Relaxed structures from a DFT study of Ti substituting for W at the (112)[1-10] symmetric tilt grain boundary in C11b WSi2

They can include metastable forms and reference structures, such as a clean host or a free molecule. Learned potentials proposed many of the starting structures, and made any amorphous part.

A periodic cell (Si54TiW26), relaxed in r2SCAN:
81
Lattice="9.6348 0 0 0 9.6348 0 4.8174 4.8174 11.7056" pbc="T T T"
Ti 0 0.002 0
W 3.225 0.002 0
W 6.409 0.003 0
W -0.001 3.228 0
W 3.216 3.219 0
W 6.418 3.219 0
W 0 6.411 0
W 3.216 6.42 0
W 6.418 6.421 0
Si 1.597 1.601 1.282
Si 4.817 1.615 1.293
Si 8.037 1.6 1.282
Si 1.612 4.82 1.293
Si 4.817 4.82 1.294
Si 8.021 4.82 1.293
Si 1.597 8.04 1.281
Si 4.817 8.025 1.293
Si 8.036 8.04 1.282
Si 3.207 3.21 2.611
Si 6.427 3.209 2.611
Si 9.634 3.216 2.613
Si 3.207 6.43 2.61
Si 6.427 6.43 2.611
Si 9.634 6.424 2.613
Si 3.213 9.637 2.613
Si 6.421 9.637 2.613
Si 9.635 9.637 2.582
W 1.609 1.612 3.906
W 4.816 1.61 3.905
W 8.025 1.612 3.906
W 1.606 4.82 3.905
W 4.817 4.82 3.906
W 8.027 4.82 3.905
W 1.609 8.028 3.906
W 4.816 8.03 3.905
W 8.025 8.028 3.906
Si 3.211 3.215 5.194
Si 6.422 3.215 5.194
Si 9.634 3.214 5.191
Si 3.211 6.426 5.194
Si 6.422 6.426 5.194
Si 9.634 6.427 5.191
Si 3.21 9.638 5.191
Si 6.423 9.638 5.191
Si 9.634 9.638 5.18
Si 4.817 4.819 6.526
Si 8.028 4.819 6.515
Si 11.241 4.819 6.515
Si 4.817 8.031 6.515
Si 8.029 8.031 6.512
Si 11.24 8.031 6.512
Si 4.817 11.243 6.515
Si 8.029 11.242 6.512
Si 11.24 11.242 6.512
W 6.426 3.21 7.8
W 9.634 3.213 7.801
W 12.842 3.21 7.8
W 6.426 6.429 7.8
W 9.634 6.427 7.801
W 12.842 6.429 7.8
W 3.21 9.637 7.801
W 6.424 9.637 7.801
W 9.634 9.637 7.8
Si 4.816 4.82 9.124
Si 8.03 4.82 9.093
Si 11.238 4.82 9.093
Si 4.817 8.034 9.093
Si 8.024 8.027 9.095
Si 11.244 8.027 9.096
Si 4.817 11.242 9.093
Si 8.024 11.247 9.095
Si 11.244 11.247 9.095
Si 6.415 6.417 10.424
Si 9.635 6.432 10.414
Si 12.854 6.417 10.425
Si 6.43 9.637 10.414
Si 9.635 9.637 10.412
Si 12.839 9.637 10.414
Si 9.635 12.842 10.414
Si 6.415 12.856 10.424
Si 12.854 12.856 10.424

A periodic cell (Si112TiW55), relaxed in r2SCAN with the first 20 atoms held:
168
Lattice="9.0838 0 0 4.5419 9.0292 0 0 0 28.2656" pbc="T T T"
W 1.135 0.499 0
W 5.677 0.499 0
W 5.677 5.014 0
W 10.219 5.014 0
Si 3.406 3.992 1.119
Si 7.948 3.992 1.119
Si 7.948 8.506 1.119
Si 12.49 8.506 1.119
Si 5.677 2.716 1.341
Si 10.219 2.716 1.341
Si 5.677 7.231 1.341
Si 10.219 7.231 1.341
Si 5.677 2.716 26.925
Si 10.219 2.716 26.925
Si 5.677 7.231 26.925
Si 10.219 7.231 26.925
Si 3.406 3.992 27.147
Si 7.948 3.992 27.147
Si 7.948 8.506 27.147
Si 12.49 8.506 27.147
W 3.406 1.678 2.208
W 7.948 1.678 2.208
W 3.406 6.193 2.208
W 7.948 6.193 2.208
Si 1.135 0.54 2.762
Si 5.677 0.54 2.762
Si 5.677 5.054 2.762
Si 10.219 5.054 2.762
Si 3.406 3.943 3.555
Si 7.947 3.943 3.554
Si 7.947 8.457 3.555
Si 12.489 8.457 3.554
W 5.677 2.806 4.093
W 10.219 2.806 4.093
W 5.677 7.32 4.093
W 10.218 7.321 4.093
Si 3.406 1.684 4.757
Si 7.948 1.685 4.756
Si 3.406 6.199 4.756
Si 7.948 6.199 4.757
Si 1.135 0.545 5.42
Si 5.677 0.545 5.42
Si 5.676 5.06 5.42
Si 10.218 5.059 5.42
W 3.405 3.945 6.098
W 7.947 3.945 6.098
W 7.947 8.46 6.098
W 12.489 8.46 6.096
Si 5.676 2.822 6.716
Si 10.218 2.822 6.716
Si 5.676 7.337 6.715
Si 10.218 7.337 6.715
Si 3.405 1.685 7.411
Si 7.947 1.685 7.411
Si 3.405 6.202 7.409
Si 7.947 6.2 7.41
W 1.135 0.562 8.016
W 5.676 0.562 8.016
W 5.677 5.077 8.016
W 10.217 5.077 8.016
Si 3.405 3.963 8.712
Si 7.947 3.963 8.711
Si 7.947 8.477 8.709
Si 12.489 8.477 8.709
Si 5.675 2.822 9.365
Si 10.219 2.822 9.365
Si 5.677 7.337 9.367
Si 10.217 7.337 9.367
W 3.405 1.695 10.016
W 7.947 1.698 10.016
W 3.405 6.216 10.004
W 7.947 6.217 10.019
Si 1.135 0.562 10.576
Si 5.676 0.562 10.576
Si 5.677 5.081 10.575
Si 10.217 5.081 10.575
Si 3.405 3.971 11.376
Si 7.947 3.971 11.373
Si 7.947 8.483 11.377
Si 12.489 8.472 11.372
W 5.683 2.821 11.895
W 10.21 2.821 11.895
W 5.675 7.341 11.909
W 10.218 7.341 11.909
Si 3.405 1.798 12.811
Si 7.946 1.788 12.789
Si 3.405 6.296 12.799
Si 7.946 6.286 12.793
Si 1.139 0.516 13.011
Si 5.669 0.516 13.011
Si 5.672 5.018 13.02
Si 10.22 5.018 13.02
Ti 3.404 4 14.133
W 7.945 4 14.133
W 7.946 8.495 14.133
W 12.488 8.527 14.133
Si 5.672 5.018 15.246
Si 10.221 5.018 15.246
Si 1.14 0.516 15.255
Si 5.669 0.516 15.255
Si 3.405 1.798 15.455
Si 7.947 1.788 15.477
Si 3.405 6.296 15.467
Si 7.947 6.286 15.473
W 5.683 2.821 16.372
W 10.211 2.821 16.372
W 5.676 7.341 16.357
W 10.218 7.341 16.357
Si 3.405 3.971 16.89
Si 7.947 3.971 16.893
Si 7.947 8.483 16.889
Si 12.489 8.472 16.895
Si 1.135 0.562 17.69
Si 5.676 0.562 17.69
Si 5.678 5.081 17.691
Si 10.217 5.081 17.691
W 7.947 6.217 18.247
W 3.405 1.695 18.25
W 7.947 1.698 18.25
W 3.405 6.216 18.262
Si 5.675 2.822 18.901
Si 10.219 2.822 18.901
Si 5.677 7.338 18.899
Si 10.217 7.337 18.899
Si 3.405 3.963 19.554
Si 7.947 3.963 19.555
Si 7.947 8.477 19.557
Si 12.489 8.477 19.557
W 1.135 0.562 20.25
W 5.676 0.562 20.25
W 5.678 5.077 20.251
W 10.217 5.077 20.251
Si 3.406 1.686 20.855
Si 7.947 1.685 20.855
Si 3.406 6.202 20.857
Si 7.947 6.2 20.856
Si 5.676 2.822 21.55
Si 10.219 2.822 21.55
Si 5.676 7.337 21.55
Si 10.218 7.337 21.55
W 3.406 3.945 22.168
W 7.947 3.945 22.168
W 7.947 8.46 22.168
W 12.489 8.46 22.169
Si 1.135 0.545 22.846
Si 5.677 0.545 22.846
Si 5.677 5.06 22.847
Si 10.219 5.06 22.847
Si 3.406 1.685 23.509
Si 7.948 1.685 23.509
Si 3.406 6.199 23.51
Si 7.948 6.199 23.509
W 5.677 2.806 24.173
W 10.219 2.806 24.173
W 5.677 7.321 24.173
W 10.219 7.321 24.173
Si 3.406 3.943 24.711
Si 7.948 3.943 24.712
Si 7.948 8.457 24.712
Si 12.489 8.457 24.712
Si 1.135 0.54 25.503
Si 5.677 0.54 25.503
Si 5.677 5.054 25.504
Si 10.219 5.054 25.504
W 3.406 1.678 26.058
W 7.948 1.678 26.058
W 3.406 6.193 26.058
W 7.948 6.193 26.057

A periodic cell (Si112TiW55), relaxed in r2SCAN with the first 20 atoms held:
168
Lattice="9.0838 0 0 4.5419 9.0292 0 0 0 28.2656" pbc="T T T"
W 1.135 0.499 0
W 5.677 0.499 0
W 5.677 5.014 0
W 10.219 5.014 0
Si 3.406 3.992 1.119
Si 7.948 3.992 1.119
Si 7.948 8.506 1.119
Si 12.49 8.506 1.119
Si 5.677 2.716 1.341
Si 10.219 2.716 1.341
Si 5.677 7.231 1.341
Si 10.219 7.231 1.341
Si 5.677 2.716 26.925
Si 10.219 2.716 26.925
Si 5.677 7.231 26.925
Si 10.219 7.231 26.925
Si 3.406 3.992 27.147
Si 7.948 3.992 27.147
Si 7.948 8.506 27.147
Si 12.49 8.506 27.147
W 3.406 1.678 2.212
W 7.948 1.678 2.212
W 3.407 6.193 2.211
W 7.948 6.193 2.211
Si 1.135 0.541 2.765
Si 5.677 0.541 2.765
Si 5.677 5.056 2.765
Si 10.219 5.056 2.765
Si 3.406 3.944 3.557
Si 7.947 3.944 3.557
Si 7.948 8.459 3.558
Si 12.489 8.459 3.558
W 5.677 2.808 4.099
W 10.219 2.809 4.097
W 5.677 7.323 4.099
W 10.219 7.323 4.098
Si 3.405 1.687 4.76
Si 7.948 1.687 4.76
Si 3.406 6.202 4.759
Si 7.948 6.202 4.759
Si 1.135 0.549 5.426
Si 5.677 0.547 5.425
Si 5.677 5.063 5.424
Si 10.219 5.063 5.424
W 3.406 3.949 6.103
W 7.947 3.949 6.103
W 7.949 8.464 6.107
W 12.488 8.463 6.107
Si 5.676 2.828 6.722
Si 10.218 2.828 6.726
Si 5.677 7.339 6.72
Si 10.219 7.341 6.723
Si 3.405 1.69 7.411
Si 7.948 1.69 7.411
Si 3.406 6.205 7.416
Si 7.947 6.205 7.416
W 1.135 0.566 8.021
W 5.676 0.571 8.034
W 5.676 5.085 8.024
W 10.218 5.086 8.026
Si 3.408 3.969 8.713
Si 7.944 3.969 8.713
Si 7.944 8.481 8.717
Si 12.492 8.481 8.717
Si 5.676 2.83 9.377
Si 10.218 2.824 9.365
Si 10.218 7.335 9.385
Si 5.676 7.351 9.383
W 3.402 1.709 10.026
W 7.951 1.709 10.026
W 3.406 6.221 10.033
W 7.946 6.221 10.033
Si 1.135 0.604 10.588
Si 5.676 0.57 10.586
Si 10.218 5.049 10.595
Si 5.676 5.079 10.578
Si 3.4 3.964 11.382
Si 7.951 3.964 11.382
Si 7.947 8.488 11.375
Si 12.489 8.488 11.376
W 5.676 2.833 11.918
W 5.676 7.343 11.918
W 10.218 7.357 11.924
Ti 10.218 2.821 11.99
Si 3.394 1.793 12.797
Si 7.957 1.793 12.797
Si 3.408 6.312 12.795
Si 7.943 6.312 12.795
Si 1.134 0.517 13
Si 5.675 0.526 13.014
Si 5.675 5.034 13.005
Si 10.217 5.048 13.001
W 3.426 4.017 14.139
W 7.923 4.017 14.14
W 7.951 8.517 14.147
W 12.482 8.517 14.147
Si 1.133 0.512 15.241
Si 5.675 5.022 15.25
Si 10.217 5.024 15.236
Si 5.676 0.51 15.254
Si 3.409 1.791 15.465
Si 7.942 1.791 15.465
Si 3.403 6.303 15.472
Si 7.948 6.303 15.472
W 10.217 2.828 16.342
W 5.675 7.342 16.349
W 10.217 7.34 16.347
W 5.675 2.824 16.353
Si 3.403 3.965 16.894
Si 7.947 3.965 16.894
Si 7.945 8.48 16.894
Si 12.49 8.48 16.894
Si 1.134 0.564 17.683
Si 5.676 0.562 17.687
Si 5.676 5.079 17.687
Si 10.218 5.077 17.681
W 3.405 1.699 18.236
W 7.947 1.699 18.236
W 3.405 6.214 18.238
W 7.947 6.214 18.238
Si 5.676 2.821 18.894
Si 10.218 2.821 18.889
Si 5.676 7.337 18.892
Si 10.218 7.335 18.892
Si 3.405 3.962 19.554
Si 7.947 3.962 19.554
Si 7.946 8.476 19.554
Si 12.489 8.476 19.554
W 1.134 0.562 20.239
W 5.676 0.562 20.24
W 5.676 5.076 20.241
W 10.218 5.076 20.239
Si 3.405 1.684 20.85
Si 7.947 1.684 20.85
Si 3.405 6.198 20.851
Si 7.947 6.199 20.851
Si 5.676 2.822 21.546
Si 10.218 2.822 21.545
Si 5.676 7.337 21.546
Si 10.218 7.336 21.546
W 3.405 3.943 22.161
W 7.947 3.943 22.161
W 7.947 8.458 22.162
W 12.489 8.458 22.162
Si 1.135 0.543 22.841
Si 5.676 0.543 22.842
Si 5.676 5.058 22.842
Si 10.218 5.058 22.841
Si 3.406 1.683 23.506
Si 7.948 1.683 23.506
Si 3.406 6.198 23.506
Si 7.948 6.198 23.506
W 5.677 2.805 24.168
W 10.219 2.805 24.167
W 5.677 7.32 24.168
W 10.219 7.319 24.168
Si 3.406 3.941 24.709
Si 7.947 3.941 24.709
Si 7.948 8.456 24.709
Si 12.489 8.456 24.709
Si 1.135 0.539 25.501
Si 5.677 0.539 25.501
Si 5.677 5.054 25.501
Si 10.219 5.054 25.501
W 3.406 1.677 26.054
W 7.948 1.677 26.054
W 3.406 6.192 26.054
W 7.948 6.192 26.054

A slab (Si112TiW55), relaxed in r2SCAN with the first 20 atoms held:
168
Lattice="9.0838 0 0 4.5419 9.0292 0 0 0 40.47" pbc="T T F"
Si 5.676 2.762 17.906
Si 10.218 2.762 17.906
Si 5.676 7.276 17.906
Si 10.218 7.276 17.906
Si 3.405 4.038 18.129
Si 7.947 4.038 18.129
Si 7.947 8.552 18.129
Si 12.489 8.552 18.129
W 1.134 0.542 19.252
W 5.676 0.542 19.252
W 5.676 5.057 19.252
W 10.218 5.057 19.252
Si 3.405 4.036 20.371
Si 7.947 4.036 20.371
Si 7.947 8.551 20.371
Si 12.489 8.551 20.371
Si 5.676 2.761 20.596
Si 10.218 2.761 20.596
Si 5.676 7.275 20.596
Si 10.218 7.275 20.596
Si 3.405 2.213 6.501
Si 7.947 2.213 6.501
Si 3.405 6.728 6.501
Si 7.947 6.728 6.501
W 5.676 2.813 7.374
W 10.218 2.813 7.374
W 5.676 7.327 7.374
W 10.218 7.327 7.374
Si 3.405 4.01 7.985
Si 7.947 4.01 7.985
Si 7.947 8.525 7.985
Si 12.489 8.525 7.985
Si 1.134 0.6 8.484
Si 5.676 0.6 8.484
Si 5.676 5.115 8.484
Si 10.218 5.115 8.484
W 3.405 1.739 9.262
W 7.947 1.739 9.262
W 3.405 6.254 9.261
W 7.947 6.254 9.261
Si 5.676 2.853 9.885
Si 10.218 2.853 9.885
Si 5.676 7.367 9.885
Si 10.218 7.367 9.885
Si 3.405 3.996 10.536
Si 7.947 3.996 10.536
Si 7.947 8.51 10.536
Si 12.489 8.51 10.536
W 1.134 0.604 11.209
W 5.676 0.604 11.209
W 5.676 5.119 11.209
W 10.218 5.119 11.209
Si 3.405 1.728 11.841
Si 7.947 1.728 11.841
Si 3.405 6.243 11.84
Si 7.947 6.243 11.84
Si 5.676 2.861 12.528
Si 10.218 2.861 12.528
Si 5.676 7.376 12.528
Si 10.218 7.376 12.528
W 3.405 3.992 13.15
W 7.947 3.992 13.15
W 7.947 8.507 13.15
W 12.489 8.507 13.15
Si 1.134 0.593 13.814
Si 5.676 0.593 13.814
Si 5.676 5.107 13.814
Si 10.218 5.107 13.814
Si 3.405 1.728 14.491
Si 7.947 1.728 14.491
Si 3.405 6.242 14.491
Si 7.947 6.243 14.491
W 5.676 2.853 15.15
W 10.218 2.853 15.15
W 5.676 7.368 15.15
W 10.218 7.368 15.15
Si 3.405 3.989 15.692
Si 7.947 3.989 15.692
Si 7.947 8.503 15.692
Si 12.489 8.503 15.692
Si 1.134 0.586 16.48
Si 5.676 0.586 16.48
Si 5.676 5.101 16.48
Si 10.218 5.101 16.48
W 3.405 1.722 17.039
W 7.947 1.722 17.039
W 3.405 6.237 17.039
W 7.947 6.237 17.039
W 3.405 1.721 21.463
W 7.947 1.721 21.464
W 3.405 6.236 21.464
W 7.947 6.236 21.464
Si 1.134 0.585 22.018
Si 5.676 0.585 22.018
Si 5.676 5.099 22.018
Si 10.218 5.099 22.018
Si 3.405 3.987 22.809
Si 7.947 3.986 22.808
Si 7.947 8.501 22.808
Si 12.489 8.502 22.808
W 5.676 2.851 23.352
W 10.218 2.851 23.352
W 5.676 7.366 23.351
W 10.217 7.366 23.351
Si 3.405 1.73 24.008
Si 7.947 1.73 24.012
Si 3.405 6.246 24.011
Si 7.947 6.244 24.01
Si 1.133 0.592 24.684
Si 5.677 0.592 24.684
Si 5.676 5.106 24.684
Si 10.218 5.106 24.684
W 3.405 3.993 25.354
W 7.947 3.991 25.355
W 7.947 8.507 25.353
W 12.488 8.506 25.353
Si 5.675 2.869 25.976
Si 10.218 2.869 25.976
Si 5.675 7.385 25.975
Si 10.218 7.385 25.975
Si 3.405 1.73 26.649
Si 7.947 1.73 26.665
Si 3.405 6.247 26.659
Si 7.947 6.245 26.657
W 1.131 0.614 27.293
W 5.679 0.614 27.293
W 5.675 5.125 27.293
W 10.219 5.125 27.293
Si 3.405 4.004 27.964
Si 7.947 3.998 27.954
Si 7.947 8.516 27.954
Si 12.489 8.517 27.961
Si 5.669 2.866 28.628
Si 10.224 2.866 28.628
Si 5.673 7.377 28.617
Si 10.22 7.377 28.617
W 3.405 1.734 29.245
W 7.947 6.25 29.249
W 7.947 1.751 29.279
W 3.405 6.257 29.258
Si 1.133 0.614 29.929
Si 5.677 0.614 29.929
Si 5.676 5.138 29.933
Si 10.217 5.138 29.933
Si 3.405 4.003 30.59
Si 7.947 3.998 30.582
Si 7.947 8.484 30.573
Si 12.489 8.502 30.595
W 5.638 2.878 31.22
W 10.256 2.877 31.219
W 5.67 7.393 31.193
W 10.225 7.393 31.193
Si 3.405 1.675 31.852
Si 7.947 1.742 32.003
Si 7.948 6.248 31.967
Si 3.406 6.25 32.017
Si 1.142 0.636 32.51
Si 5.669 0.636 32.51
Si 10.223 5.15 32.512
Si 5.673 5.15 32.513
W 7.948 3.971 33.051
W 7.947 8.456 33.076
W 12.489 8.475 33.096
Ti 3.407 3.896 33.2
Si 5.675 7.828 33.942
Si 10.22 7.827 33.941
Si 5.75 3.325 33.968
Si 10.148 3.323 33.966

A slab (Si112TiW55), relaxed in r2SCAN with the first 20 atoms held:
168
Lattice="9.0838 0 0 4.5419 9.0292 0 0 0 40.47" pbc="T T F"
Si 5.676 2.762 17.906
Si 10.218 2.762 17.906
Si 5.676 7.276 17.906
Si 10.218 7.276 17.906
Si 3.405 4.038 18.129
Si 7.947 4.038 18.129
Si 7.947 8.552 18.129
Si 12.489 8.552 18.129
W 1.134 0.542 19.252
W 5.676 0.542 19.252
W 5.676 5.057 19.252
W 10.218 5.057 19.252
Si 3.405 4.036 20.371
Si 7.947 4.036 20.371
Si 7.947 8.551 20.371
Si 12.489 8.551 20.371
Si 5.676 2.761 20.596
Si 10.218 2.761 20.596
Si 5.676 7.275 20.596
Si 10.218 7.275 20.596
Si 3.405 2.213 6.501
Si 7.947 2.213 6.501
Si 3.405 6.728 6.501
Si 7.947 6.728 6.501
W 5.676 2.813 7.374
W 10.218 2.813 7.374
W 5.676 7.327 7.374
W 10.218 7.328 7.374
Si 3.405 4.011 7.985
Si 7.947 4.011 7.985
Si 7.947 8.525 7.985
Si 12.489 8.525 7.985
Si 1.134 0.601 8.485
Si 5.676 0.601 8.485
Si 5.676 5.115 8.485
Si 10.218 5.115 8.485
W 3.405 1.74 9.262
W 7.947 1.74 9.262
W 3.406 6.254 9.262
W 7.947 6.254 9.262
Si 5.676 2.853 9.885
Si 10.218 2.853 9.885
Si 5.676 7.367 9.885
Si 10.218 7.367 9.885
Si 3.405 3.996 10.536
Si 7.947 3.996 10.536
Si 7.947 8.511 10.536
Si 12.489 8.511 10.536
W 1.135 0.605 11.209
W 5.676 0.605 11.209
W 5.676 5.119 11.209
W 10.218 5.119 11.209
Si 3.405 1.728 11.841
Si 7.947 1.728 11.841
Si 3.405 6.243 11.841
Si 7.947 6.243 11.841
Si 5.676 2.862 12.528
Si 10.218 2.862 12.528
Si 5.676 7.376 12.528
Si 10.218 7.376 12.528
W 3.405 3.992 13.15
W 7.947 3.992 13.15
W 7.947 8.507 13.15
W 12.489 8.507 13.15
Si 1.134 0.593 13.814
Si 5.676 0.593 13.814
Si 5.676 5.108 13.814
Si 10.218 5.108 13.814
Si 3.405 1.728 14.491
Si 7.947 1.728 14.491
Si 3.405 6.243 14.491
Si 7.947 6.243 14.491
W 5.676 2.853 15.15
W 10.218 2.853 15.15
W 5.676 7.368 15.15
W 10.218 7.368 15.15
Si 3.405 3.989 15.692
Si 7.947 3.989 15.692
Si 7.947 8.503 15.691
Si 12.489 8.503 15.691
Si 1.134 0.586 16.48
Si 5.676 0.586 16.48
Si 5.676 5.101 16.48
Si 10.218 5.101 16.48
W 3.405 1.722 17.039
W 7.947 1.722 17.039
W 3.405 6.237 17.039
W 7.947 6.237 17.039
W 3.405 1.721 21.465
W 7.947 1.721 21.465
W 3.406 6.236 21.464
W 7.947 6.236 21.464
Si 1.134 0.585 22.016
Si 5.676 0.585 22.017
Si 5.676 5.1 22.017
Si 10.218 5.1 22.017
Si 3.405 3.987 22.808
Si 7.947 3.987 22.808
Si 7.947 8.502 22.809
Si 12.488 8.502 22.809
W 5.676 2.852 23.354
W 10.218 2.853 23.353
W 5.676 7.368 23.353
W 10.218 7.367 23.351
Si 3.404 1.731 24.01
Si 7.947 1.731 24.01
Si 3.405 6.247 24.009
Si 7.947 6.247 24.009
Si 1.134 0.594 24.683
Si 5.676 0.593 24.684
Si 5.676 5.108 24.681
Si 10.218 5.108 24.683
W 3.405 3.994 25.355
W 7.946 3.994 25.355
W 7.95 8.509 25.356
W 12.485 8.509 25.356
Si 5.676 2.87 25.973
Si 10.217 2.873 25.981
Si 5.676 7.388 25.972
Si 10.218 7.386 25.974
Si 3.399 1.732 26.658
Si 7.952 1.732 26.658
Si 3.406 6.247 26.654
Si 7.945 6.247 26.654
W 1.134 0.613 27.29
W 5.676 0.622 27.309
W 5.676 5.129 27.292
W 10.217 5.127 27.293
Si 3.405 4.003 27.95
Si 7.947 4.003 27.95
Si 7.942 8.516 27.957
Si 12.493 8.516 27.956
Si 5.676 2.871 28.627
Si 10.217 2.863 28.635
Si 5.676 7.383 28.616
Si 10.218 7.373 28.619
W 3.388 1.75 29.28
W 7.963 1.749 29.28
W 3.406 6.256 29.255
W 7.946 6.256 29.254
Si 1.134 0.62 29.93
Si 5.676 0.62 29.934
Si 5.676 5.134 29.919
Si 10.217 5.126 29.936
Si 3.428 3.998 30.577
Si 7.924 3.998 30.576
Si 7.944 8.499 30.585
Si 12.492 8.498 30.584
W 5.676 2.876 31.201
W 5.676 7.385 31.19
W 10.218 7.393 31.195
Ti 10.217 2.89 31.297
Si 3.435 1.718 31.963
Si 7.917 1.717 31.961
Si 3.405 6.257 31.966
Si 7.947 6.257 31.966
Si 1.135 0.592 32.485
Si 5.676 0.624 32.501
Si 5.677 5.154 32.491
Si 10.218 5.224 32.53
W 3.384 3.959 33.071
W 7.97 3.958 33.07
W 12.493 8.45 33.09
W 7.944 8.45 33.09
Si 5.677 3.329 33.93
Si 10.218 7.811 33.944
Si 5.677 7.809 33.952
Si 10.219 3.505 34.07
